Relaxed point defects in Zr4Sb3 (I-43d)

Each is one defect in a periodic cell, named by the atoms that it adds and removes. Nearby atoms may have rearranged, and its site needn't be the most stable one. Unless it was free, the lattice is the bulk crystal's, which may come from another functional.

One Zr vacancy (Sb24Zr31), relaxed in r2SCAN+rVV10:
55
Lattice="-8.6112 -8.6112 0 -8.6112 0 8.6112 17.2224 17.2224 -17.2224" pbc="T T T"
Zr 14.401 15.709 -15.745
Zr 11.392 11.392 -14.442
Sb 8.594 10.746 -13.985
Sb 6.466 7.538 -12.929
Sb 10.778 13.984 -12.931
Zr 4.984 4.984 -12.238
Zr 12.24 16.569 -12.249
Zr 7.124 10.099 -11.423
Zr 10.092 11.429 -11.425
Sb 7.529 12.906 -10.757
Zr 7.124 7.124 -10.099
Zr 10.089 14.401 -10.124
Sb 4.293 6.466 -9.684
Zr 3.624 9.295 -9.256
Zr 4.959 12.266 -9.259
Sb 2.148 3.228 -8.613
Sb 6.454 9.699 -8.609
Zr 0.665 0.665 -7.946
Zr -0.657 3.692 -7.932
Sb 0.03 6.578 -7.575
Zr 2.795 5.77 -7.121
Zr 5.8 7.124 -7.124
Sb 3.237 8.594 -6.476
Sb 5.373 12.903 -6.444
Zr -2.814 1.481 -5.794
Zr 2.815 2.815 -5.796
Sb -0.002 2.148 -5.383
Zr -0.653 4.973 -4.983
Zr 0.684 7.966 -4.987
Sb -2.146 -1.082 -4.317
Sb 2.153 5.389 -4.303
Zr -4.956 -0.648 -3.652
Zr -3.644 -3.644 -3.644
Sb -4.32 2.167 -3.239
Zr -1.513 1.478 -2.821
Zr 1.49 2.795 -2.842
Sb 1.088 8.613 -2.158
Sb -1.073 4.293 -2.146
Zr -1.518 -1.518 -1.518
Zr 1.487 5.8 -1.488
Sb -4.317 -2.146 -1.082
Zr -4.919 0.679 -0.657
Zr -3.638 3.628 -0.653
Sb -6.476 -5.374 -0.017
Sb -2.033 1.036 0.03
Zr -9.256 -4.987 0.684
Sb -8.609 -2.158 1.088
Zr -5.794 -2.814 1.481
Sb -5.383 -0.002 2.148
Sb -3.222 4.308 2.153
Zr -2.842 1.49 2.795
Zr -9.259 -3.652 3.655
Zr -7.932 -0.657 3.692
Sb -12.914 -6.458 5.389
Sb -7.575 0.03 6.578

One Sb vacancy (Sb23Zr32), relaxed in r2SCAN+rVV10:
55
Lattice="-8.6112 -8.6112 0 -8.6112 0 8.6112 17.2224 17.2224 -17.2224" pbc="T T T"
Zr 9.101 9.234 -16.499
Zr 14.415 15.748 -15.693
Sb 8.592 10.812 -13.969
Sb 6.395 7.501 -12.86
Sb 10.77 13.977 -12.89
Zr 3.605 7.993 -12.201
Zr 7.179 10.083 -11.397
Zr 10.129 11.402 -11.427
Sb 7.496 12.912 -10.749
Zr 1.517 5.811 -10.073
Sb 4.335 6.554 -9.646
Zr 4.883 12.092 -9.252
Sb 2.159 3.235 -8.61
Sb 6.376 9.619 -8.64
Zr 3.527 8.948 -8.088
Zr 0.626 0.654 -7.97
Zr 7.929 12.181 -7.966
Sb -0.019 6.401 -7.531
Zr 2.845 5.925 -7.107
Zr 5.893 7.082 -7.075
Sb 5.384 12.911 -6.458
Zr -2.718 1.519 -5.814
Zr 2.84 2.87 -5.808
Zr 2.845 11.288 -5.782
Sb 0.067 2.15 -5.371
Zr -0.683 4.933 -4.957
Zr 0.489 7.979 -5.001
Zr 3.527 8.265 -4.799
Sb 2.124 5.5 -4.334
Sb -2.236 -1.018 -4.249
Zr -3.728 -3.492 -3.637
Zr -3.656 4.913 -3.608
Sb -4.277 2.047 -3.243
Zr -1.404 1.519 -2.795
Zr 1.585 2.809 -2.797
Sb 1.129 8.579 -2.22
Sb -1.027 4.301 -2.139
Zr -7.026 -2.818 -1.48
Zr -1.404 7.083 -1.483
Sb -4.239 -2.216 -0.989
Zr -5.006 0.608 -0.688
Zr -3.656 3.689 -0.669
Sb -2.216 1.101 -0.028
Sb -6.487 -5.509 0.057
Zr -0.683 3.668 0.68
Sb -8.545 -2.161 1.094
Zr -5.771 -2.878 1.53
Sb -5.398 -0.004 2.167
Sb -3.228 4.302 2.181
Zr -2.807 1.466 2.805
Zr -9.294 -3.581 3.689
Zr -7.985 -0.665 3.693
Sb -12.851 -6.406 5.324
Sb -7.482 0.023 6.553
Zr -10.044 -1.48 7.119
